Relaxed structures: amorphous Si23P7Te50S20

A learned potential made each cell by melting and quenching, and DFT then relaxed it at 0 K.

A cell of the glass, with its volume free (P6S20Si23Te49), relaxed in r2SCAN+rVV10:
98
Lattice="14.7241 0 0 0 14.7241 0 0 0 14.7241" pbc="T T T"
Si 7.799 4.548 0.2
Te 13.177 6.381 0.412
S 6.405 6.168 0.462
Si 13.414 13.64 0.472
P 1.852 13.71 0.683
Te 0.67 7.867 0.983
Te 3.293 9.976 1.302
P 0.207 0.314 1.369
Te 7.487 10.365 1.47
S 6.47 1.605 1.568
S 11.846 13.109 1.814
Si 7.673 3.296 2.202
Si 6.813 6.406 2.54
Te 10.039 2.56 2.603
S 5.276 13.494 2.559
Si 5.411 9.639 2.747
Te 2.994 1.939 2.839
S 8.831 6.957 2.977
Si 5.219 0.851 3.135
S 14.07 3.178 3.09
Te 1.827 11.35 3.227
Te 11.394 9.522 3.271
S 5.313 7.617 3.444
P 0.196 14.354 3.443
Te 9.022 10.979 3.702
Si 12.896 13.387 3.663
P 6.655 4.543 3.808
Si 4.008 12.373 3.904
Si 14.104 1.552 4.35
Te 2.479 5.303 4.637
Si 8.53 5.573 4.623
S 5.172 10.702 4.586
Te 14.432 5.344 4.853
Te 12.875 11.157 4.889
S 6.209 1.3 4.987
Te 10.482 3.994 4.95
Te 11.973 0.437 5.207
Si 2.718 2.824 5.185
S 3.321 13.63 5.474
Si 4.729 2.177 6.292
Te 7.257 13.273 6.34
Te 14.334 7.761 6.44
Te 0.754 1.901 6.453
Te 8.142 6.761 6.832
Te 4.471 7.221 6.96
Si 4.851 13.603 6.967
S 5.948 3.692 7.182
Te 10.997 6.827 7.155
Te 7.027 10.763 7.693
Te 10.16 1.699 7.814
S 4.324 0.754 7.877
Te 10.963 10.36 7.883
Te 14.551 13.279 7.95
Si 4.717 5.075 8.265
Te 10.379 13.292 8.287
Te 0.592 10.674 8.469
Te 4.473 11.663 8.538
S 2.881 4.012 8.591
Si 14.493 6.984 8.808
S 14.364 4.866 9.191
Te 5.39 8.327 9.395
Si 13.038 10.075 9.392
S 1.783 7.335 9.538
Si 12.562 13.44 9.582
Si 11.059 7.26 9.685
Te 8.531 2.406 9.825
Si 1.633 5.249 9.84
Te 9.417 9.121 10.248
Te 1.605 1.394 10.315
Te 6.069 5.766 10.285
P 13.126 8.013 10.279
Te 7.534 14.578 10.334
S 12.524 0.695 10.398
Te 4.902 0.609 10.822
Te 10.711 5.204 11.081
Te 6.689 11.505 11.307
Te 12.642 11.63 11.331
S 2.096 4.94 11.897
P 0.89 14.278 11.875
Si 13.608 0.594 12.258
Si 1.332 2.994 12.252
Te 7.912 7.892 12.493
Te 9.055 11.971 12.778
Te 13.642 3.003 12.959
Te 7.07 3.094 13.009
Te 1.445 8.366 13.031
Si 9.927 6.578 13.081
Te 4.16 8.25 13.179
Te 4.75 11.121 13.282
Te 4.749 14.364 13.418
Si 2.277 0.21 13.567
S 12.204 14.357 13.573
Te 9.297 1.544 13.706
S 2.481 2.325 13.915
Te 11.534 8.316 13.973
Te 0.37 11.995 14.259
Te 8.317 13.844 14.633
S 9.847 5.159 14.695

A cell of the glass, with its volume free (P8S20Si23Te51), relaxed in r2SCAN+rVV10:
102
Lattice="14.8039 0 0 0 14.8039 0 0 0 14.8039" pbc="T T T"
Si 7.747 14.209 0.256
S 9.853 14.626 0.269
Te 11.298 3.985 0.379
Te 0.92 3.797 0.542
Te 12.079 9.675 0.523
Si 4.259 5.628 0.606
S 9.319 7.315 0.734
Si 5.859 2.45 0.778
Si 10.281 12.647 0.897
Si 1.868 10.096 1.074
Te 4.347 9.867 1.449
P 6.133 6.31 1.638
Te 13.23 5.31 1.846
S 0.545 8.546 1.77
S 7.589 10.22 1.81
Te 4.048 1.167 1.909
Te 12.567 12.447 1.912
Te 1.35 12.386 2.1
Te 12.889 0.515 2.194
Te 7.088 4.089 2.315
Si 8.495 12.084 2.337
S 7.15 13.759 2.281
Te 2.689 5.203 2.5
Te 11.25 6.318 3.602
Si 0.484 8.736 3.922
Si 7.663 9.899 3.917
Te 9.856 2.106 4.135
S 8.184 7.88 4.25
S 1.32 0.695 4.381
Te 4.984 1.74 4.434
S 8.997 11.534 4.364
P 2.477 9.584 4.512
S 13.405 9.582 4.511
Si 2.028 11.796 4.454
Te 4.53 6.188 4.898
P 3.996 12.819 4.867
S 13.754 3.117 4.985
Te 0.266 6.483 5.043
Si 12.803 7.584 5.075
S 5.897 9.973 5.107
Si 3.245 0.117 5.234
Te 11.356 0.095 5.263
Si 6.295 7.856 5.328
S 8.809 5.129 5.761
Si 0.587 2.038 5.876
S 0.599 12.367 5.958
Si 12.622 1.976 6.399
Si 9.333 3.151 6.385
Te 2.618 3.314 6.627
Te 2.46 9.235 6.985
P 4.096 12.493 7.095
Te 11.448 7.729 7.221
P 7.447 2.205 7.28
Te 7.97 13.028 7.295
Si 7.584 5.582 7.442
S 6.81 7.557 7.418
Si 2.017 11.709 7.426
S 14.27 1.145 7.513
P 11.251 3.316 7.645
Te 3.553 0.123 7.687
P 6.072 3.907 7.736
Te 9.749 10.967 7.809
Te 1.466 4.308 9.003
Te 3.243 6.403 8.999
Te 13.41 7.074 8.991
Te 10.753 1.448 9.263
Si 8.187 1.506 9.305
S 8.666 5.443 9.312
Te 12.227 12.995 9.56
Si 6.832 4.415 9.815
Te 14.785 9.485 9.827
Te 1.366 12.127 9.786
Te 6.048 10.551 9.928
Te 7.78 13.87 9.912
Te 8.644 9.996 10.198
Te 4.929 1.871 10.68
Te 1.027 0.529 10.878
Te 5.091 5.869 10.955
Te 12.574 10.7 11.039
P 7.305 2.61 11.074
Si 13.44 14.363 11.365
Te 4.861 13.982 11.497
Te 13.827 5.031 11.787
Te 10.953 7.018 12.074
Te 12.16 1.587 12.209
Te 3.702 10.151 12.163
Te 1.462 4.031 12.628
Te 2.549 14.519 13.033
Te 13.448 7.473 13.166
S 8.123 5.171 13.39
Te 13.526 12.925 13.422
S 6.683 8.384 13.497
Te 1.207 9.991 13.451
Te 7.201 12.337 13.469
Te 4.708 3.744 13.804
Te 10.076 10.969 13.797
S 3.376 6.996 14
Si 4.636 8.716 14.032
Si 10.018 5.893 14.115
S 6.999 1.227 14.241
Te 13.954 0.799 14.426
Si 7.438 6.756 14.684

A cell of the glass, with its volume free (P6S20Si23Te49), relaxed in r2SCAN+rVV10:
98
Lattice="14.7942 0 0 0 14.7942 0 0 0 14.7942" pbc="T T T"
P 2.012 9.848 0.317
Te 10.082 4.282 0.367
S 6.853 12.901 1.031
Te 9.801 6.907 1.134
Te 12.996 10.044 1.057
Si 12.42 3.543 1.151
S 11.962 1.436 1.377
Te 5.824 2.133 1.676
S 0.637 7.063 1.679
Te 4.065 9.596 1.711
S 10.327 13.113 1.826
Si 0.484 9.188 1.859
Te 8.499 1.51 2.084
Si 1.311 14.228 2.114
Te 6.617 6.398 2.248
Si 8.338 13.83 2.267
S 9.135 9.951 2.484
Te 0.803 1.85 2.734
S 3.043 13.185 2.802
Te 13.913 13.166 2.817
Si 13.302 0.819 2.953
Te 13.206 4.64 3.268
Te 5.382 4.126 3.437
Si 9.761 11.81 3.392
S 0.843 9.886 3.853
Si 2.95 9.435 3.977
S 8.069 12.88 4.175
Si 9.257 8.829 4.287
S 11.018 7.595 4.42
Te 7.077 7.627 4.718
Si 3.255 13.258 4.934
Si 11.768 3.486 4.992
Te 9.326 4.164 4.992
Te 3.482 7.166 5.038
Te 11.524 11.445 5.111
Te 12.127 0.995 5.154
Te 4.179 10.993 5.538
S 4.783 14.652 5.507
S 2.932 2.931 5.639
Te 1.104 6.041 5.798
P 9.602 10.139 6.136
Te 1.341 14.199 6.272
Si 3.271 1.003 6.507
Si 10.841 8.278 6.451
Te 7.722 1.186 7.065
Te 12.634 4.628 7.083
Si 10.153 5.062 7.199
Te 13.285 8.406 7.299
Te 5.662 5.012 7.539
Si 3.505 3.624 7.602
S 9.59 7.072 7.681
Te 7.14 11.938 7.781
Te 13.696 11.193 8.075
Te 1.536 10.366 8.321
Si 7.293 3.295 8.406
S 3.723 1.671 8.498
Te 1.742 5.169 8.565
P 9.433 3.765 8.877
Te 7.83 9.727 9.219
Te 14.645 1.613 9.417
Si 7.343 0.508 9.454
Te 10.441 10.704 9.518
Te 5.626 13.414 9.519
Te 13.341 13.953 9.556
Te 13.107 7.204 9.741
Te 4.391 8.847 9.779
S 9.165 14.56 10.292
P 6.509 2.444 10.353
Te 9.188 5.452 10.716
Si 1.771 11.028 10.763
Te 2.388 13.499 10.817
Te 12.366 2.367 10.868
Te 2.554 4.019 11.355
Te 5.634 6.707 11.416
P 1.853 7.841 11.383
Te 11.265 8.927 11.404
Si 0.005 13.233 11.532
Si 7.936 3.538 11.775
P 3.179 9.607 11.832
S 14.692 11.109 11.816
Te 13.043 4.651 12.157
Si 3.229 6.22 12.218
Si 8.706 0.34 12.283
Te 7.068 11.271 12.388
S 9.463 2.285 12.657
S 6.666 0.164 12.913
S 0.395 7.611 12.962
Te 6.472 4.624 13.537
Te 14.221 14.672 13.478
Te 7.824 7.428 13.622
Te 9.243 10.007 13.555
S 9.633 13.767 13.618
Si 7.557 13.232 13.847
Te 14.416 3.859 14.403
S 3.317 6.323 14.383
Te 1.912 13.967 14.492
Te 12.188 7.752 14.575
Si 1.674 7.636 14.68

A cell of the glass, with its volume free (P8S20Si23Te51), relaxed in r2SCAN+rVV10:
102
Lattice="14.9059 0 0 0 14.9059 0 0 0 14.9059" pbc="T T T"
Si 5.59 0.006 0.107
Te 11.484 14.378 0.247
Te 10.665 5.16 0.321
Te 5.682 8.723 0.413
Te 7.103 3.715 0.543
S 5.646 12.815 0.561
Si 14.566 5.862 0.664
P 0.617 1.378 0.974
Te 2.246 8.539 1.227
Si 2.72 0.667 1.42
Si 13.193 7.636 1.463
Te 9.501 3.026 1.769
Te 9.379 14.381 2.054
P 5.866 0.76 2.213
P 4.178 2.164 2.255
S 4.441 5.627 2.347
Te 9.444 11.645 2.355
Te 14.729 9.358 2.515
Si 4.936 13.59 2.451
S 2.785 13.684 2.466
Te 0.756 4.818 2.723
Si 2.589 6.571 2.795
Te 7.054 8.959 2.805
Te 12.164 11.453 2.869
Te 14.116 0.616 3.007
Te 11.599 6.519 3.147
Te 12.683 3.048 3.173
Te 7.961 6.411 3.305
Si 5.739 5.512 4.042
Te 6.014 12.289 4.293
Te 3.876 10.523 4.415
Si 4.356 2.456 4.469
S 6.265 3.488 4.536
Te 2.44 7.568 5.181
S 2.804 3.67 5.304
Si 11.553 11.288 5.315
Te 12.096 7.761 5.602
Te 14.755 12.842 5.682
Te 9.856 9.472 5.754
Te 12.392 3.551 5.949
Te 9.657 3.989 5.856
P 10.596 13.224 5.929
Te 12.532 14.766 5.928
Te 14.85 6.028 6.001
Te 4.338 0.529 6.057
Te 4.946 6.777 6.065
P 13.49 10.795 6.413
Te 2.469 11.754 6.435
S 0.575 1.465 6.827
Si 2.593 2.162 6.807
S 8.372 0.657 7.173
Si 8.769 2.673 7.838
Te 0.156 7.845 8.092
Si 10.673 12.683 8.112
S 7.986 6.925 8.191
Te 8.246 11.906 8.331
P 6.726 3.489 8.457
Te 5.138 9.489 8.497
Te 12.561 11.089 8.706
S 2.723 2.812 8.843
Si 0.73 1.994 8.907
Te 11.743 6.668 8.928
Si 7.872 14.324 8.897
Te 1.597 11.019 9.347
S 10.262 2.827 9.352
S 14.014 3.324 9.355
Si 7.154 5.439 9.498
S 11.106 14.308 9.469
P 4.061 11.406 9.704
Te 1.619 6.338 9.826
Si 9.432 7.043 9.797
Te 5.618 14.849 9.88
S 5.211 6.002 10.172
Te 0.51 14.735 10.163
Si 6.767 2.162 10.307
Si 5.556 8.081 10.556
P 9.322 14.441 10.616
Si 14.715 4.836 10.722
Si 9.064 1.765 10.768
S 9.395 8.928 10.808
S 8.596 5.546 11.084
Te 12.619 6.001 11.545
Si 7.46 8.789 11.756
Si 4.411 10.665 11.82
S 5.996 3.161 12.036
S 4.028 8.564 11.994
Te 0.743 10.974 12.121
Te 13.718 0.597 12.197
Te 6.851 11.19 12.237
Te 1.073 3.788 12.638
S 9.463 2.51 12.73
Te 10.771 12.554 13.218
Si 7.439 2.337 13.406
Te 2.985 12.016 13.355
Te 12.668 10.583 13.485
S 7.179 0.218 13.62
Te 7.417 7.24 13.786
Te 1.524 6.314 13.917
S 3.661 0.659 14.347
Te 13.128 4.1 14.404
Te 0.059 14.36 14.353
Te 11.385 8.457 14.8

A cell of the glass, with its volume free (P6S20Si23Te49), relaxed in r2SCAN+rVV10:
98
Lattice="15.0334 0 0 0 15.0334 0 0 0 15.0334" pbc="T T T"
Te 9.791 2.173 0.079
S 5.357 7.523 0.543
Te 14.828 10.555 0.698
Te 0.556 3.069 0.94
Te 11.616 4.758 0.942
S 5.481 4.288 1.002
Te 14.252 5.411 1.546
Te 11.097 9.114 1.82
Te 2.467 11.916 1.754
Si 6.111 6.104 1.931
S 8.242 6.26 2.013
Te 13.368 14.872 2.144
Te 9.675 13.959 2.869
Te 3.722 14.023 3.104
Te 0.351 1.488 3.164
Te 8.862 9.818 3.283
Te 5.968 12.374 3.389
Te 10.84 3.82 3.462
Si 8.632 5.059 3.756
S 5.18 6.418 3.805
S 3.799 3.045 4.006
S 7.168 3.485 4.011
Si 11.861 14.339 4.078
Si 9.754 11.911 4.332
Si 5.324 4.441 4.586
Te 14.983 4.841 4.58
Te 0.361 11.462 4.572
Te 14.881 7.676 4.758
Te 12.178 8.115 5.06
Te 12.15 12.018 5.122
S 7.271 0.133 5.476
P 2.747 11.593 5.709
Si 6.845 13.07 5.655
Te 11.971 1.163 5.798
Te 8.709 6.485 5.828
Si 3.367 3.166 6.118
S 8.544 11.889 6.126
Te 2.868 9.105 6.22
Te 5.577 8.948 6.514
S 4.775 4.718 6.616
Te 0.993 3.582 6.861
Si 0.921 12.087 6.885
Te 3.984 1 7.213
Te 9.948 4.487 7.278
Si 8.196 0.573 7.36
S 0.28 14.093 7.391
Te 12.468 6.947 7.55
Te 5.403 12.525 7.639
Te 10.594 14.802 7.707
Te 7.752 2.929 8.046
Te 2.137 6.58 8.674
P 0.269 10.991 8.721
Te 10.486 7.793 9.225
Te 6.122 8.902 9.192
Te 6.859 14.396 9.173
Si 0.235 13.208 9.321
Te 6.762 6.224 9.388
Te 3.089 2.129 9.546
P 2.189 10.47 9.702
S 13.344 4.777 9.82
Te 9.414 11.846 10.012
Te 11.593 10.192 10.153
Si 1.678 8.393 10.369
S 1.973 13.671 10.499
P 1.617 5.039 10.601
Te 13.26 13.483 10.799
S 14.628 8.085 10.879
Si 14.661 5.954 11.065
Te 5.241 2.731 11.171
Si 5.263 5.279 11.183
Te 9.204 0.613 11.284
Si 1.558 11.793 11.445
Si 12.413 4.329 11.698
Te 9.98 4.884 11.826
Si 3.148 6.043 11.879
P 14.356 11.476 11.888
Te 5.893 11.662 11.866
S 2.968 8.166 12.07
S 12.368 2.264 12.237
Si 8.378 11.624 12.343
P 5.503 14.106 12.296
Si 10.253 2.494 12.643
S 13.777 5.428 12.942
S 6.438 5.759 12.925
Si 7.596 14.741 13.024
S 2.728 11.365 13.174
Te 9.067 9.493 13.509
S 3.035 5.247 13.875
Si 14.24 12.312 13.984
S 8.514 13.052 13.961
Te 0.533 14.467 14.133
Te 13.214 8.843 14.195
Te 11.765 12.763 14.272
Si 5.013 5.692 14.505
Si 2.561 13.045 14.505
Te 7.127 1.59 14.618
Si 11.176 10.298 14.64
Te 4.705 14.346 14.717

A cell of the glass, with its volume free (P8S20Si23Te51), relaxed in r2SCAN+rVV10:
102
Lattice="14.85 0 0 0 14.85 0 0 0 14.85" pbc="T T T"
Te 4.779 1.123 0.081
Te 11.901 5.289 0.13
Te 2.249 12.85 0.086
P 12.239 1.533 0.472
Te 5.213 5.941 0.477
Te 14.666 5.491 0.615
Te 12.736 8.907 1.034
Te 8.684 3.022 1.219
Te 9.676 13.867 1.164
Te 3.841 10.628 1.369
Te 13.445 12.754 1.651
Te 9.089 6.841 1.838
Si 10.446 1.335 1.892
Te 2.727 4.414 2.016
Si 0.93 13.52 2.122
S 0.93 0.786 2.352
Te 5.114 8.09 2.504
Te 0.413 8.961 2.456
S 8.203 10.395 2.624
Te 5.737 13.326 2.555
Te 5.164 2.659 3.068
Si 8.628 4.674 3.109
Si 7.554 8.414 3.073
Te 7.015 0.556 3.729
S 1.952 12.518 3.753
S 11.232 1.013 3.888
Te 2.51 6.051 4.206
Si 0.761 0.936 4.487
Te 6.518 4.512 4.527
Te 14.568 7.136 4.511
Si 8.806 10.318 4.694
P 11.078 10.638 4.691
Te 14.511 3.171 4.768
Te 10.502 4.664 4.779
Te 5.2 11.94 4.946
Te 11.738 8.213 5.122
S 7.936 8.398 5.182
P 2.895 0.783 5.257
S 14.218 14.305 5.28
Si 10.517 2.246 5.512
Si 0.665 12.63 5.454
S 14.558 10.732 5.583
Si 1.741 4.152 5.769
Te 7.749 12.206 5.954
P 3.431 2.714 6.177
Te 8.588 1.15 6.764
Te 11.273 11.887 6.883
Te 2.596 8.683 7.109
P 12.049 2.082 7.222
S 1.947 12.634 7.156
Si 2.574 14.678 7.253
Si 13.431 10.621 7.434
P 1.436 4.951 7.892
Te 7.973 5.447 7.868
Te 12.787 8.232 7.937
Te 4.843 9.957 7.912
Te 12.277 4.439 7.978
Te 3.628 6.216 7.966
Te 4.961 14.66 8.054
Si 2.472 2.945 8.244
Si 10.338 1.391 8.549
Te 0.928 1.035 8.73
S 8.468 8.933 8.785
Si 9.999 4.615 9.119
Te 14.751 11.206 9.509
S 10.778 14.342 9.531
S 7.394 12.151 9.694
S 3.939 3.209 9.789
Si 8.049 7.077 9.8
Si 4.551 1.175 10.123
S 9.662 2.732 10.072
Si 8.593 10.461 10.287
Te 3.965 10.727 10.506
Te 14.234 8.723 10.553
Te 10.962 11.165 10.665
S 12.915 1.664 10.799
Te 10.096 6.217 11.052
P 6.511 1.048 11.218
Te 5.937 6.934 11.173
Si 6.238 11.421 11.343
Si 11.503 0.179 11.439
S 3.307 0.06 11.486
S 13.613 4.955 11.666
S 7.61 9.934 12.096
Te 6.968 3.301 12.174
Te 2.29 6.173 12.229
Si 13.309 2.975 12.433
Te 11.367 9.182 12.524
Si 5.094 0.051 12.68
S 9.858 0.697 12.667
S 12.49 13.711 12.824
Si 0.397 4.78 13.049
S 0.475 2.636 13.139
Te 4.548 3.516 13.495
Te 6.11 12.742 13.456
Te 7.352 6.629 13.62
Te 3.8 9.549 13.685
P 11.57 3.103 13.895
Si 11.161 14.745 14.187
Te 1.527 7.882 14.428
Te 10.297 10.205 14.795
Te 14.681 10.866 14.835
